Relaxed structures from a DFT study of GaEt3 adsorbed on bare Co(0001)

They can include metastable forms and reference structures, such as a clean host or a free molecule. Learned potentials proposed many of the starting structures, and made any amorphous part.

A slab (C6Co64GaH15, net moment 105.6 μB), relaxed in vdW-DF2 with the first 32 atoms held:
86
Lattice="10.2031 0 0 -5.1016 8.8362 0 0 0 27.9585" pbc="T T F"
Co 0 1.472 5.178
Co 2.55 1.472 5.178
Co 5.102 1.472 5.178
Co 7.652 1.472 5.178
Co -1.276 3.681 5.178
Co 1.276 3.681 5.178
Co 3.826 3.681 5.178
Co 6.377 3.681 5.178
Co -2.55 5.891 5.178
Co 0 5.891 5.178
Co 2.55 5.891 5.178
Co 5.102 5.891 5.178
Co -3.826 8.1 5.178
Co -1.276 8.1 5.178
Co 1.276 8.1 5.178
Co 3.826 8.1 5.178
Co 1.276 0.736 7.249
Co 3.826 0.736 7.249
Co 6.377 0.736 7.249
Co 8.928 0.736 7.249
Co 0 2.945 7.249
Co 2.55 2.945 7.249
Co 5.102 2.945 7.249
Co 7.652 2.945 7.249
Co -1.276 5.155 7.249
Co 1.276 5.155 7.249
Co 3.826 5.155 7.249
Co 6.377 5.155 7.249
Co -2.55 7.363 7.249
Co 0 7.363 7.249
Co 2.55 7.363 7.249
Co 5.102 7.363 7.249
Co -1.267 3.677 9.345
Co 6.384 3.677 9.346
Co 2.561 5.887 9.347
Co 5.114 5.888 9.349
Co 0.02 1.455 9.374
Co 2.553 1.463 9.388
Co 5.107 1.458 9.361
Co 7.665 1.467 9.351
Co 1.288 3.673 9.359
Co 3.826 3.671 9.362
Co -2.543 5.884 9.351
Co 0.007 5.887 9.351
Co -3.815 8.112 9.373
Co -1.264 8.096 9.362
Co 1.288 8.096 9.364
Co 3.834 8.095 9.36
Co 5.129 2.943 11.335
Co 7.657 2.939 11.338
Co -0.031 2.95 11.335
Co 1.281 5.156 11.337
Co 3.836 5.152 11.338
Co -2.548 7.323 11.34
Co 5.118 7.371 11.349
Co 3.84 0.705 11.39
Co 6.387 0.729 11.376
Co 8.941 0.729 11.37
Co 2.538 2.96 11.396
Co -1.264 5.154 11.354
Co 6.375 5.15 11.353
Co 0.013 7.359 11.361
Co 2.56 7.358 11.38
Co 1.315 0.758 11.495
C 2.347 1.383 13.298
H 3.332 0.924 13.489
H 2.506 2.464 13.473
Ga 2.373 8.61 13.613
H 2.114 6.026 14.224
H 0.396 1.365 14.322
H 7.903 2.278 14.35
H -3.893 8.631 14.32
C 1.368 0.873 14.389
H 5.389 2.162 14.419
H 4.609 6.414 14.48
C 7.412 1.435 14.841
C 2.49 6.892 14.77
C 5.978 1.809 15.271
C 3.917 6.643 15.297
H 1.782 1.087 15.383
H 1.796 7.099 15.594
H 5.447 0.958 15.711
H 8.015 1.149 15.71
H 4.312 7.511 15.834
H 5.984 2.611 16.017
H 3.941 5.794 15.99
